Relaxed structures from a DFT study of Cl on O's site in amorphous In-Ga-Zn oxide (In:Ga:Zn = 1:3:6)

They can include metastable forms and reference structures, such as a clean host or a free molecule. Learned potentials proposed many of the starting structures, and made any amorphous part.

A periodic cell (ClGa21In7O83Zn42, charge +1), relaxed in r2SCAN:
154
Lattice="12.4726 0 0 0 12.4726 0 0 0 12.4726" pbc="T T T"
O 7.075 8.604 0.049
O 5.928 6.003 0.057
Zn 1.917 2.046 0.19
O 11.91 5.686 0.191
O 2.646 5.794 0.157
O 5.736 11.491 0.324
Ga 2.49 9.339 0.367
Zn 9.597 11.914 0.373
Ga 10.019 6.251 0.509
O 8.188 0.848 0.573
Zn 12.08 8.784 0.591
Ga 8.858 8.962 0.674
O 11.722 10.719 0.661
O 3.54 0.937 0.854
O 11.111 2.483 1.049
O 7.372 3.757 1.302
In 9.076 2.676 1.394
O 4.711 3.714 1.453
Zn 2.965 4.672 1.628
Zn 6.599 7.329 1.617
Zn 12.077 0.791 1.655
O 1.502 3.318 1.719
O 8.653 7.271 1.664
Zn 6.993 12.296 1.669
In 12.029 4.335 1.836
O 9.976 4.895 1.833
O 9.178 10.186 1.996
Zn 2.32 11.679 1.966
Ga 4.392 2.01 2.067
O 2.066 9.609 2.12
O 10.399 0.015 2.204
O 11.553 8.745 2.422
Ga 11.031 10.567 2.407
Ga 6.157 4.41 2.475
O 5.202 8.518 2.533
O 5.99 1.292 2.555
O 1.086 0.466 2.817
O 0.474 6.083 2.921
O 6.367 6.076 3.114
O 6.764 11.083 3.139
Zn 9.028 6.086 3.172
Ga 5.159 10.159 3.274
O 3.79 11.363 3.32
O 3.528 5.221 3.392
Ga 12.037 7.537 3.621
Zn 8.286 9.893 3.649
O 3.433 2.089 3.681
In 1.232 2.333 3.687
Zn 4.709 6.962 3.671
O 8.632 1.875 3.755
O 11.757 3.356 3.763
Zn 2.218 8.857 3.781
Ga 6.798 1.943 4.078
O 6.039 3.627 4.234
Zn 1.962 6 4.151
O 11.276 10.977 4.164
In 9.977 0.154 4.285
O 10.626 6.666 4.422
Zn 3.966 0.381 4.485
Zn 4.074 3.731 4.525
O 8.591 4.742 4.458
O 8.006 8.312 4.644
Zn 9.743 3.201 4.722
O 3.158 7.529 4.728
Zn 11.633 5.024 4.877
O 0.612 8.429 4.932
O 5.535 10.011 5.225
O 8.57 11.305 5.208
Zn 6.718 11.672 5.188
O 5.877 0.92 5.346
In 7.052 5.318 5.617
Zn 12.134 10.044 5.555
O 0.814 5.536 5.711
Zn 9.587 7.706 5.669
O 1.358 2.607 5.781
O 5.71 6.936 5.79
Ga 6.598 8.566 5.821
O 10.673 1.102 5.937
O 3.623 4.418 6.22
O 10.687 3.981 6.287
O 3.34 12.44 6.291
Zn 3.905 6.603 6.405
Zn 11.918 2.539 6.505
O 10.531 9.193 6.485
Zn 4.353 10.816 6.635
Zn 1.553 0.575 6.655
Zn 1.039 7.385 6.674
Ga 1.825 4.391 6.803
O 0.478 11.29 6.827
Zn 8.947 10.411 6.865
O 8.642 6.488 6.958
Zn 5.023 0.91 7.175
O 7.514 9.111 7.345
O 6.527 4.387 7.36
Zn 11.292 12.398 7.403
Zn 9.734 5.035 7.522
O 2.42 6.28 7.539
Cl 3.913 8.86 7.542
Zn 4.753 3.756 7.615
O 5.789 11.681 7.67
O 0.151 1.326 7.835
O 0.356 8.601 8.028
Ga 11.091 9.32 8.29
O 10.117 11.119 8.328
O 4.279 2.07 8.395
Ga 8.179 7.691 8.359
O 1.341 3.935 8.518
Zn 1.192 10.578 8.466
O 9.767 8.269 9.096
Zn 6.335 5.144 9.17
O 10.28 4.709 9.267
Zn 2.752 5.639 9.358
In 1.176 1.969 9.523
O 7.01 6.92 9.491
Ga 5.994 11.598 9.479
O 4.44 4.455 9.602
Zn 12.21 4.704 9.638
O 1.225 12.222 9.724
O 2.417 9.722 9.821
O 7.495 0.027 10.021
Zn 0.899 8.282 9.956
Ga 4.047 8.844 9.981
O 3.887 7.072 10.089
O 11.921 9.804 10.125
Zn 9.25 11.69 10.054
Ga 4.344 2.664 10.155
O 0.91 6.244 10.168
O 5.642 9.866 10.173
O 7.258 3.917 10.389
O 4.486 12.361 10.354
O 12.213 3.016 10.599
Ga 9.061 4.312 10.581
Zn 2.804 11.537 10.607
Zn 10.182 9.074 10.782
O 2.713 2.299 10.899
O 10.596 0.204 11.147
Zn 7.665 1.605 11.188
Zn 7.285 6.863 11.38
In 0.013 11.559 11.38
O 5.612 2.102 11.491
O 9.369 2.726 11.502
Ga 11.163 1.968 11.649
O 8.922 5.831 11.595
O 9.04 10.37 11.682
Zn 4.241 6.59 11.899
Ga 1.024 6.307 12.025
Ga 4.836 0.473 12.065
Zn 6.32 4.055 12.147
O 1.164 8.211 12.103
O 4.13 8.867 12.104
Ga 5.777 9.814 12.06
O 0.358 0.975 12.305
O 10.374 8.05 12.396
O 2.112 11.101 12.391

A periodic cell (ClGa21In7O83Zn42, charge +1), relaxed in HSE06:
154
Lattice="12.4726 0 0 0 12.4726 0 0 0 12.4726" pbc="T T T"
O 5.933 6.01 0.043
O 7.081 8.616 0.043
Zn 1.918 2.038 0.175
O 11.924 5.694 0.208
O 2.648 5.813 0.176
O 5.741 11.502 0.308
Ga 2.488 9.349 0.364
Zn 9.601 11.915 0.376
Ga 10.027 6.255 0.509
O 8.19 0.853 0.568
Zn 12.08 8.796 0.603
Ga 8.863 8.964 0.67
O 11.721 10.732 0.672
O 3.551 0.956 0.841
O 11.099 2.489 1.046
O 7.373 3.747 1.309
In 9.072 2.678 1.352
O 4.714 3.714 1.465
Zn 2.963 4.665 1.629
Zn 6.604 7.328 1.609
Zn 12.063 0.792 1.661
O 1.495 3.318 1.712
O 8.657 7.273 1.653
Zn 6.977 12.31 1.665
In 12.025 4.333 1.835
O 9.982 4.901 1.826
O 9.183 10.176 1.997
Zn 2.307 11.667 1.987
Ga 4.393 2.012 2.067
O 2.083 9.606 2.119
O 10.39 0.014 2.22
O 11.573 8.758 2.437
Ga 11.024 10.569 2.414
Ga 6.162 4.402 2.482
O 5.208 8.524 2.533
O 5.987 1.298 2.56
O 1.081 0.476 2.819
O 0.46 6.079 2.938
O 6.356 6.071 3.095
O 6.761 11.083 3.136
Zn 9.033 6.082 3.165
Ga 5.162 10.157 3.278
O 3.796 11.359 3.325
O 3.514 5.222 3.393
Zn 4.702 6.96 3.648
Ga 12.029 7.535 3.627
Zn 8.284 9.899 3.649
O 3.431 2.089 3.674
In 1.235 2.337 3.672
O 11.77 3.357 3.749
O 8.622 1.863 3.789
Zn 2.201 8.866 3.79
Ga 6.793 1.943 4.084
O 6.037 3.624 4.235
Zn 1.956 6.006 4.156
O 11.272 10.984 4.166
In 9.971 0.151 4.293
O 10.624 6.665 4.422
Zn 3.966 0.383 4.487
Zn 4.072 3.736 4.517
O 8.572 4.754 4.463
O 8.008 8.317 4.646
Zn 9.717 3.208 4.723
O 3.159 7.532 4.717
Zn 11.644 5.019 4.865
O 0.607 8.427 4.934
O 5.542 10.003 5.225
O 8.57 11.305 5.21
Zn 6.719 11.668 5.174
O 5.877 0.912 5.342
In 7.054 5.321 5.632
Zn 12.122 10.043 5.557
O 0.813 5.538 5.721
Zn 9.579 7.697 5.671
O 1.354 2.599 5.755
O 5.72 6.93 5.788
Ga 6.601 8.559 5.817
O 10.669 1.088 5.937
O 3.615 4.409 6.219
O 10.688 3.972 6.269
O 3.343 12.426 6.288
Zn 3.9 6.61 6.387
Zn 11.923 2.521 6.476
O 10.526 9.186 6.488
Zn 1.55 0.559 6.639
Zn 4.361 10.803 6.64
Zn 1.033 7.384 6.685
Ga 1.825 4.395 6.803
O 0.471 11.281 6.836
Zn 8.944 10.403 6.865
O 8.654 6.478 6.968
Zn 5.026 0.89 7.173
O 7.518 9.093 7.34
O 6.532 4.383 7.356
Zn 11.294 12.4 7.406
Zn 9.743 5.011 7.518
O 2.424 6.277 7.535
Cl 3.912 8.849 7.548
Zn 4.751 3.765 7.613
O 5.786 11.668 7.683
O 0.164 1.323 7.827
O 0.338 8.593 8.04
Ga 11.081 9.317 8.287
O 10.117 11.114 8.328
O 4.322 2.071 8.39
Ga 8.186 7.684 8.359
O 1.323 3.926 8.501
Zn 1.156 10.583 8.496
O 9.763 8.277 9.101
Zn 6.348 5.13 9.17
O 10.285 4.711 9.268
Zn 2.764 5.661 9.356
In 1.16 1.97 9.514
O 7.03 6.905 9.491
Ga 5.989 11.6 9.486
O 4.44 4.454 9.592
Zn 12.219 4.7 9.639
O 1.207 12.228 9.741
O 2.424 9.722 9.819
O 7.494 0.027 10.014
Zn 0.9 8.284 9.963
Ga 4.05 8.852 9.991
Ga 4.337 2.664 10.142
O 3.894 7.085 10.099
O 11.931 9.819 10.125
Zn 9.251 11.692 10.055
O 0.92 6.242 10.183
O 5.64 9.871 10.179
O 7.275 3.914 10.397
O 4.48 12.352 10.358
O 12.21 3.005 10.594
Ga 9.073 4.315 10.582
Zn 2.79 11.539 10.609
Zn 10.202 9.073 10.786
O 2.703 2.296 10.872
O 10.597 0.206 11.152
Zn 7.66 1.611 11.171
Zn 7.3 6.864 11.38
In 0.007 11.568 11.393
O 5.603 2.107 11.477
O 9.376 2.728 11.496
O 8.939 5.829 11.596
Ga 11.167 1.966 11.651
O 9.054 10.367 11.68
Zn 4.239 6.602 11.909
Ga 1.031 6.316 12.036
Ga 4.836 0.482 12.055
O 1.163 8.217 12.113
O 4.13 8.886 12.108
Ga 5.779 9.82 12.062
Zn 6.325 4.064 12.151
O 0.347 0.978 12.315
O 10.382 8.053 12.403
O 2.103 11.104 12.394

A periodic cell (ClGa21In7O83Zn42, charge -1), relaxed in r2SCAN:
154
Lattice="12.4726 0 0 0 12.4726 0 0 0 12.4726" pbc="T T T"
O 5.904 6.018 0.033
O 7.048 8.598 0.02
O 4.166 8.745 0.011
Zn 1.928 2.059 0.142
O 2.683 5.787 0.134
O 11.95 5.712 0.167
O 5.689 11.458 0.242
Zn 9.634 11.866 0.38
O 8.196 0.784 0.529
Ga 10.022 6.247 0.475
Zn 12.082 8.813 0.502
Ga 2.502 9.325 0.461
O 11.737 10.761 0.646
Ga 8.813 8.947 0.657
O 3.487 0.897 0.855
O 11.095 2.455 1.003
O 7.405 3.751 1.285
In 9.053 2.582 1.382
O 4.716 3.689 1.46
Zn 12.082 0.736 1.579
Zn 2.984 4.7 1.643
Zn 6.55 7.323 1.62
O 8.612 7.253 1.612
Zn 6.935 12.253 1.595
O 1.501 3.314 1.673
In 12.037 4.33 1.782
O 10.008 4.925 1.805
O 9.216 10.162 1.961
Zn 2.396 11.698 2.043
Ga 4.369 1.974 2.065
O 10.408 0.015 2.22
O 2.087 9.698 2.212
O 11.638 8.724 2.365
Ga 11.047 10.529 2.392
O 6.002 1.3 2.487
Ga 6.186 4.328 2.5
O 5.324 8.511 2.722
O 1.053 0.431 2.799
O 0.543 5.994 2.999
O 6.339 6.013 3.102
Zn 9.057 6.159 3.15
O 6.821 11.079 3.075
O 3.912 11.449 3.334
O 3.522 5.177 3.435
Ga 5.247 10.195 3.374
O 3.384 2.075 3.644
In 1.206 2.31 3.635
Ga 12.109 7.506 3.565
O 8.601 1.855 3.716
O 11.709 3.347 3.69
Zn 4.721 6.922 3.727
Zn 8.303 9.987 3.652
Zn 2.285 9.036 3.963
Ga 6.751 1.8 4.093
O 6.036 3.537 4.248
O 11.133 10.891 4.173
In 9.907 0.136 4.289
O 8.549 4.768 4.348
Zn 2.032 6.013 4.288
O 10.697 6.622 4.372
O 8.24 8.275 4.517
Zn 3.889 0.357 4.631
Zn 9.733 3.273 4.553
Zn 4.063 3.678 4.56
Zn 11.748 5 4.849
O 3.196 7.541 4.76
O 0.578 8.397 4.924
O 5.715 9.911 5.297
O 8.489 11.321 5.281
O 5.835 0.851 5.38
Zn 12.104 10.023 5.545
In 7.021 5.251 5.554
O 1.061 2.599 5.724
Zn 9.739 7.651 5.669
Ga 6.841 8.458 5.662
Zn 6.658 11.642 5.726
O 0.873 5.499 5.839
O 5.781 6.956 5.75
O 10.508 1.064 5.988
Cl 2.743 10.26 6.053
O 10.609 4.029 6.191
O 3.101 0.699 6.318
O 3.539 4.141 6.303
O 10.554 9.168 6.526
Zn 11.678 2.523 6.56
Zn 4.044 7.292 6.599
Zn 1.286 0.613 6.665
Ga 1.759 4.098 6.724
Zn 1.095 7.393 6.666
O 0.214 11.389 6.824
O 8.679 6.493 6.912
Zn 9.008 10.372 6.858
Zn 4.832 9.796 7.115
Zn 4.676 0.66 7.316
O 6.576 4.427 7.348
O 7.567 9.062 7.283
Zn 9.698 5.012 7.514
Zn 11.12 12.424 7.5
Zn 4.846 3.634 7.559
O 2.616 6.668 7.594
O 5.697 11.5 7.666
O 12.405 1.401 7.944
O 0.363 8.626 7.992
Zn 1.331 10.539 8.181
Ga 8.22 7.66 8.335
Ga 11.131 9.32 8.338
O 10.059 11.059 8.399
O 4.947 2.009 8.55
O 1.376 3.915 8.504
O 9.8 8.22 9.096
O 10.282 4.635 9.238
Zn 6.29 5.152 9.159
Ga 4.271 8.677 9.16
Zn 2.835 5.687 9.262
O 2.581 9.615 9.441
In 1.158 1.921 9.547
O 4.421 4.45 9.541
O 7.029 6.915 9.463
Ga 5.983 11.56 9.515
Zn 12.242 4.698 9.618
O 1.297 12.168 9.617
Zn 1.077 8.295 9.872
O 7.481 0.017 9.985
O 0.957 6.243 10.121
O 3.929 7.162 10.071
Zn 9.216 11.661 10.103
Ga 4.422 2.676 10.161
O 11.948 9.742 10.164
O 5.604 9.825 10.157
O 4.446 12.324 10.306
O 7.217 3.936 10.409
Zn 2.86 11.276 10.447
O 12.246 3.04 10.637
Ga 9.034 4.292 10.561
O 2.76 2.278 10.846
Zn 10.19 9.038 10.778
O 10.626 0.178 11.116
Zn 7.605 1.585 11.18
In 0.082 11.53 11.308
Zn 7.27 6.857 11.37
O 9.346 2.69 11.45
O 8.944 5.837 11.54
Ga 11.148 1.951 11.608
O 5.601 2.063 11.56
O 9.051 10.344 11.667
Zn 4.227 6.787 11.916
Ga 4.748 0.428 12.027
Ga 1.072 6.315 11.981
Ga 5.654 9.732 12.023
O 1.205 8.214 12.098
O 0.387 0.96 12.241
Zn 6.281 4.081 12.178
O 2.127 11.006 12.252
O 10.367 8.047 12.405

A periodic cell (ClGa21In7O83Zn42, charge -1), relaxed in HSE06:
154
Lattice="12.4726 0 0 0 12.4726 0 0 0 12.4726" pbc="T T T"
Zn 1.909 2.043 0.136
O 11.999 5.682 0.11
O 2.722 5.781 0.137
O 5.943 6.011 0.051
O 5.611 11.444 0.199
O 8.127 0.658 0.445
Zn 9.655 11.81 0.394
Ga 10.094 6.295 0.489
Zn 12.091 8.842 0.468
Ga 2.503 9.332 0.456
Ga 8.784 8.977 0.652
O 11.705 10.827 0.729
O 3.503 0.928 0.842
O 10.986 2.568 0.928
O 7.553 3.632 1.363
O 4.816 3.683 1.488
Zn 11.998 0.77 1.593
In 9.024 2.192 1.565
Zn 3.041 4.671 1.629
Zn 6.528 7.337 1.615
O 8.55 7.363 1.631
Zn 6.844 12.192 1.552
O 1.499 3.326 1.666
In 12.022 4.337 1.76
O 10.172 5.239 1.958
O 9.262 10.207 1.965
Ga 4.409 1.974 2.055
Zn 2.35 11.697 2.089
O 10.212 0.341 2.234
O 2.066 9.701 2.201
O 11.664 8.634 2.345
Ga 11.083 10.379 2.419
O 6.019 1.262 2.515
Ga 6.321 4.296 2.535
O 5.259 8.486 2.713
O 1.006 0.461 2.778
O 0.556 5.959 3.039
O 6.796 10.996 3.009
O 6.339 5.998 3.079
Zn 9.052 6.308 3.199
O 3.899 11.429 3.334
O 3.516 5.157 3.43
Ga 5.22 10.161 3.373
O 3.393 2.066 3.618
In 1.212 2.329 3.601
Ga 12.12 7.455 3.592
Zn 8.283 9.976 3.633
O 11.688 3.33 3.662
Zn 4.715 6.875 3.709
O 8.558 1.871 3.822
Zn 2.285 9.015 3.949
Ga 6.715 1.788 4.137
O 11.208 10.986 4.094
In 9.895 0.149 4.313
O 6.049 3.527 4.277
O 8.51 4.841 4.331
Zn 2.046 5.99 4.309
Zn 9.702 3.366 4.507
Zn 4.076 3.671 4.544
O 10.726 6.646 4.467
O 8.262 8.274 4.526
Zn 3.88 0.353 4.621
Zn 11.769 4.983 4.831
O 3.199 7.529 4.753
O 0.576 8.416 4.91
O 5.73 9.896 5.281
O 8.488 11.308 5.257
O 5.817 0.817 5.395
Zn 12.106 10.054 5.518
In 7.037 5.256 5.603
O 1.051 2.6 5.68
O 5.799 6.95 5.746
Zn 9.746 7.67 5.729
Ga 6.851 8.448 5.66
Zn 6.66 11.621 5.755
O 0.874 5.492 5.856
O 10.502 1.003 6.023
Cl 2.735 10.248 6.032
O 10.596 4.015 6.169
O 3.095 0.664 6.312
O 3.522 4.099 6.291
Zn 11.658 2.488 6.501
O 10.568 9.221 6.512
Zn 1.281 0.618 6.643
Zn 4.047 7.31 6.582
Ga 1.748 4.077 6.717
Zn 1.094 7.4 6.668
O 0.225 11.385 6.823
O 8.692 6.489 6.94
Zn 9.009 10.389 6.866
Zn 4.817 9.814 7.092
Zn 4.673 0.683 7.309
O 7.587 9.055 7.271
O 6.56 4.453 7.376
Zn 9.742 5.005 7.518
Zn 11.154 12.423 7.546
Zn 4.828 3.665 7.577
O 2.623 6.684 7.584
O 5.689 11.504 7.647
O 12.428 1.415 7.92
O 0.347 8.635 8.001
Zn 1.333 10.527 8.176
Ga 8.224 7.662 8.345
Ga 11.131 9.345 8.334
O 10.068 11.059 8.414
O 4.937 2.023 8.547
O 1.368 3.903 8.491
O 9.812 8.234 9.075
Ga 4.264 8.666 9.147
Zn 6.276 5.183 9.195
O 10.293 4.71 9.262
Zn 2.84 5.709 9.252
O 2.579 9.606 9.432
In 1.157 1.93 9.532
O 4.407 4.452 9.53
O 7.063 6.931 9.495
Ga 5.96 11.551 9.493
Zn 12.252 4.701 9.645
O 1.269 12.179 9.629
Zn 1.063 8.302 9.88
O 7.469 12.454 9.937
O 0.991 6.251 10.122
O 3.974 7.151 10.063
O 5.576 9.824 10.124
Zn 9.21 11.662 10.118
Ga 4.419 2.689 10.159
O 11.955 9.749 10.202
O 4.423 12.315 10.275
Zn 2.833 11.274 10.435
O 7.214 4.014 10.458
O 12.241 3.012 10.615
Ga 9.048 4.286 10.572
O 2.757 2.264 10.834
Zn 10.19 9.016 10.767
O 10.631 0.144 11.142
Zn 7.603 1.562 11.12
O 9.325 2.59 11.227
In 0.076 11.557 11.327
Zn 7.323 6.835 11.402
O 5.606 2.053 11.531
Ga 11.096 1.965 11.577
O 8.989 5.802 11.609
O 9.055 10.316 11.66
Zn 4.265 6.774 11.912
Ga 4.721 0.442 11.985
Ga 1.118 6.307 11.978
Ga 5.628 9.724 11.984
O 1.213 8.208 12.112
O 2.084 10.996 12.233
O 0.338 0.974 12.282
Zn 6.389 4.066 12.262
O 10.372 8.077 12.421
O 7.031 8.628 12.456
O 4.15 8.743 12.466

A periodic cell (Ga21In7O84Zn42), relaxed in r2SCAN:
154
Lattice="12.4726 0 0 0 12.4726 0 0 0 12.4726" pbc="T T T"
O 2.783 5.806 0.125
O 5.971 6.017 0.133
Zn 1.895 2.069 0.164
O 5.659 11.469 0.19
Ga 10.334 6.251 0.286
Zn 9.581 11.849 0.34
Ga 2.514 9.315 0.383
O 8.076 0.695 0.468
Zn 12.145 8.888 0.636
Ga 8.786 9.016 0.625
O 11.703 10.848 0.745
O 3.538 0.953 0.812
O 10.978 2.645 0.966
O 7.557 3.67 1.389
O 4.833 3.681 1.506
Zn 11.953 0.811 1.616
In 9.015 2.209 1.62
Zn 3.076 4.683 1.616
Zn 6.897 12.132 1.605
O 1.53 3.364 1.685
Zn 6.433 7.378 1.671
In 12.033 4.383 1.827
O 10.219 5.458 1.898
O 9.178 10.37 1.871
Zn 2.253 11.64 1.93
Ga 4.434 1.96 2.058
O 8.349 7.797 2.058
O 1.87 9.598 2.075
O 10.184 0.387 2.258
O 11.453 8.726 2.415
Ga 10.965 10.517 2.431
O 6.007 1.18 2.567
Ga 6.321 4.328 2.565
O 1.017 0.435 2.686
O 5.055 8.428 2.693
O 0.56 6.151 2.868
O 6.739 10.826 2.949
O 6.375 6.017 3.175
Zn 9.019 6.294 3.153
Zn 8.074 9.475 3.299
O 3.52 5.21 3.427
Ga 5.131 10.106 3.378
O 3.667 11.226 3.357
O 3.433 2.004 3.643
In 1.213 2.284 3.574
Ga 12.054 7.535 3.593
O 11.738 3.42 3.719
Zn 2.285 8.937 3.746
Zn 4.713 6.872 3.834
O 8.508 1.898 3.887
O 11.194 11.076 4.114
Ga 6.666 1.814 4.176
Zn 1.982 6.035 4.173
O 6.016 3.55 4.29
In 9.803 0.155 4.364
O 8.588 4.841 4.385
Zn 3.877 0.27 4.512
Zn 4.027 3.676 4.521
O 10.69 6.704 4.497
Zn 9.663 3.271 4.747
O 3.104 7.608 4.803
O 8.014 8.371 4.822
Zn 11.639 5.028 4.89
O 0.599 8.518 4.865
O 5.507 10.031 5.288
O 5.681 0.847 5.399
O 8.423 11.466 5.403
Zn 12.066 10.083 5.479
O 1.223 2.223 5.607
In 7.059 5.382 5.598
O 0.819 5.604 5.738
Zn 9.611 7.705 5.717
O 5.699 6.987 5.809
Zn 6.626 11.653 5.817
O 10.594 1.121 5.97
Ga 6.573 8.627 5.958
O 3.5 4.194 6.239
O 10.681 3.983 6.283
O 3.217 12.207 6.319
Zn 1.396 0.492 6.488
Zn 11.928 2.521 6.461
O 10.553 9.217 6.486
Zn 3.924 7.222 6.603
Zn 1.021 7.489 6.586
Zn 4.148 10.551 6.73
O 0.368 11.283 6.796
Ga 1.904 4.689 6.949
Zn 8.982 10.397 6.851
O 8.666 6.49 6.994
Zn 4.682 0.796 7.226
O 6.539 4.448 7.353
Zn 11.208 12.449 7.435
Zn 4.791 3.762 7.549
O 4.369 8.872 7.525
O 7.546 9.151 7.461
Zn 9.779 5.043 7.551
O 2.488 6.429 7.569
O 5.683 11.643 7.641
O 0.09 1.321 7.862
O 0.382 8.63 8.006
Ga 11.134 9.347 8.286
O 4.27 2.121 8.407
Ga 8.246 7.699 8.402
Zn 1.207 10.643 8.396
O 10.147 11.092 8.365
O 1.229 3.961 8.457
O 9.872 8.226 9.101
Zn 6.31 5.21 9.162
O 10.289 4.805 9.319
Ga 4.205 8.813 9.34
Zn 2.881 5.765 9.419
Ga 5.989 11.593 9.447
In 1.178 1.977 9.473
O 7.065 6.946 9.529
O 4.428 4.507 9.558
O 2.541 9.696 9.558
Zn 12.235 4.727 9.666
O 1.265 12.211 9.717
O 7.499 0.012 9.931
Zn 1.012 8.327 9.909
Zn 9.248 11.675 10.044
O 1.038 6.285 10.123
O 4.028 7.191 10.075
O 5.584 9.873 10.102
Ga 4.332 2.732 10.15
O 12.001 9.803 10.17
O 4.462 12.384 10.262
O 7.205 4.055 10.457
Zn 2.855 11.409 10.524
O 12.21 3.008 10.566
Ga 9.034 4.308 10.581
Zn 10.271 9.047 10.783
O 2.691 2.36 10.876
Zn 7.636 1.567 11.134
O 10.593 0.176 11.164
O 9.316 2.623 11.266
Zn 7.313 6.836 11.421
In 0.039 11.602 11.377
O 5.609 2.111 11.454
Ga 11.099 2.006 11.601
O 9.058 10.315 11.593
O 8.977 5.818 11.655
Zn 4.336 6.791 11.931
Ga 4.793 0.485 11.983
Ga 1.174 6.319 11.979
Ga 5.681 9.763 11.972
O 1.163 8.217 12.098
O 0.307 1.023 12.316
Zn 6.394 4.052 12.268
O 2.115 11.051 12.31
O 7.042 8.611 12.43
O 4.173 8.777 12.389
O 12.069 5.556 12.462
O 10.372 8.086 12.466
